Relaxed surfaces of NaBiSr2Te (P4/nmm)

Miller indices refer to the conventional cell with roughly a = 4.8 Å, c = 14.6 Å. A slab's termination, or an adsorbate's site, needn't be the most stable one. Unless it was free, the lattice is the bulk crystal's, which may come from another functional.

A (001) slab (2 Bi, 2 Na, 4 Sr and 2 Te atoms), relaxed in r2SCAN+rVV10:
10
Lattice="4.7917 0 0 0 4.7917 0 0 0 27.5274" pbc="T T F"
Te 3.594 3.594 7.647
Sr 1.198 1.198 8.032
Sr 3.594 3.594 10.875
Bi 1.198 1.198 11.565
Na 3.594 1.198 13.764
Na 1.198 3.594 13.764
Bi 3.594 3.594 15.962
Sr 1.198 1.198 16.652
Sr 3.594 3.594 19.496
Te 1.198 1.198 19.88

A (112) slab (8 Bi, 8 Na, 16 Sr and 8 Te atoms), relaxed in r2SCAN+rVV10:
40
Lattice="6.7765 0 0 0 16.6545 0 0 0 26.5247" pbc="T T F"
Te 0 7.731 7.728
Bi 3.388 0.142 7.943
Sr 3.388 8.12 8.016
Sr 0 0.613 8.259
Na 1.855 14.044 8.356
Na 4.921 14.044 8.356
Sr 0 10.521 9.18
Bi 3.388 11.3 9.156
Sr 3.388 3.123 9.587
Te 0 3.434 9.634
Te 3.388 6.317 10.77
Sr 0 6.472 10.798
Bi 0 15.116 10.913
Sr 3.388 15.832 11.247
Na 1.715 12.532 11.652
Na 5.062 12.532 11.652
Sr 3.388 9.233 12.192
Bi 0 9.824 12.426
Sr 0 1.891 12.544
Te 3.388 2.043 12.707
Te 0 4.962 13.818
Sr 3.388 5.113 13.98
Bi 3.388 13.835 14.099
Sr 0 14.425 14.333
Na 1.673 11.126 14.872
Na 5.103 11.126 14.872
Sr 0 7.827 15.278
Bi 3.388 8.543 15.611
Sr 3.388 0.532 15.727
Te 0 0.687 15.755
Te 3.388 3.57 16.89
Sr 0 3.881 16.938
Sr 3.388 13.137 17.345
Bi 0 12.359 17.369
Na 1.533 9.615 18.169
Na 5.244 9.615 18.169
Sr 3.388 6.391 18.266
Sr 0 15.539 18.508
Bi 0 6.862 18.581
Te 3.388 15.927 18.797
